Relaxed crystal structures

Mg3FeH6 (P63/mmc), relaxed in r2SCAN:
{"group": "P6_3/mmc", "cell": {"a": 4.511, "c": 10.536}, "sites": [["Fe", "2a", 0, 0, 0], ["Mg", "2b", 0, 0, 0.25], ["Mg", "4f", "1/3", "2/3", 0.0888], ["H", "12k", 0.1637, 0.3274, 0.915]]}

Mg2FeH4 (Cmcm), relaxed in r2SCAN:
{"group": "Cmcm", "cell": {"a": 6.662, "b": 8.153, "c": 4.628}, "sites": [["Fe", "4c", 0, 0.1322, 0.25], ["Mg", "8g", 0.2871, 0.3609, 0.25], ["H", "8g", 0.2344, 0.1123, 0.25], ["H", "8f", 0, 0.2716, 0.0199]]}

Mg2FeH5 (I4/mmm), relaxed in r2SCAN:
{"group": "I4/mmm", "cell": {"a": 4.477, "c": 12.435}, "sites": [["Fe", "4e", 0, 0, 0.1197], ["Mg", "4c", 0, 0.5, 0], ["Mg", "4d", 0, 0.5, 0.25], ["H", "4e", 0, 0, 0.2432], ["H", "16m", 0.2465, 0.2465, 0.1168]]}

SrMgFeH5 (I4/mmm), relaxed in r2SCAN:
{"group": "I4/mmm", "cell": {"a": 4.86, "c": 13.569}, "sites": [["Fe", "4e", 0, 0, 0.1054], ["Mg", "4c", 0, 0.5, 0], ["Sr", "4d", 0, 0.5, 0.25], ["H", "4e", 0, 0, 0.2236], ["H", "16m", 0.2338, 0.2338, 0.1039]]}

Mg5Fe2H12 (Cm), relaxed in r2SCAN:
{"group": "Cm", "cell": {"a": 7.93, "b": 4.506, "c": 8.75, "beta": 91.87}, "sites": [["Fe", "2a", 0.012, 0, 0], ["Fe", "2a", 0.6649, 0, 0.574], ["Mg", "2a", 0.3382, 0, 0.0791], ["Mg", "2a", 0.6767, 0, 0.9147], ["Mg", "2a", 0.9611, 0, 0.2825], ["Mg", "2a", 0.325, 0, 0.5032], ["Mg", "2a", 0.0021, 0, 0.6985], ["H", "2a", 0.1635, 0, 0.8932], ["H", "4b", 0.9196, 0.2399, 0.9012], ["H", "4b", 0.0916, 0.2412, 0.1084], ["H", "2a", 0.3478, 0, 0.2946], ["H", "2a", 0.8257, 0, 0.4731], ["H", "4b", 0.5833, 0.2446, 0.4653], ["H", "2a", 0.5097, 0, 0.6776], ["H", "4b", 0.7457, 0.2377, 0.6813]]}

Sr2FeH5 (I4/mmm), relaxed in r2SCAN:
{"group": "I4/mmm", "cell": {"a": 5.261, "c": 14.564}, "sites": [["Fe", "4e", 0, 0, 0.1225], ["Sr", "4c", 0, 0.5, 0], ["Sr", "4d", 0, 0.5, 0.25], ["H", "4e", 0, 0, 0.2333], ["H", "16m", 0.2194, 0.2194, 0.1195]]}

Mg3FeH6 (Cmcm), relaxed in r2SCAN:
{"group": "Cmcm", "cell": {"a": 4.489, "b": 16.946, "c": 4.462}, "sites": [["Fe", "4c", 0, 0.1533, 0.25], ["Mg", "4c", 0, 0.7514, 0.25], ["Mg", "4c", 0, 0.5716, 0.25], ["Mg", "4c", 0, 0.9342, 0.25], ["H", "4c", 0, 0.2442, 0.25], ["H", "4c", 0, 0.4593, 0.25], ["H", "16h", 0.2433, 0.1526, 0.0037]]}

Mg4FeH6 (Cmmm), relaxed in r2SCAN:
{"group": "Cmmm", "cell": {"a": 4.432, "b": 10.64, "c": 4.466}, "sites": [["Fe", "2a", 0, 0, 0], ["Mg", "4i", 0, 0.3572, 0], ["Mg", "4j", 0, 0.1368, 0.5], ["H", "4j", 0, 0.3164, 0.5], ["H", "8o", 0.248, 0, 0.2449]]}
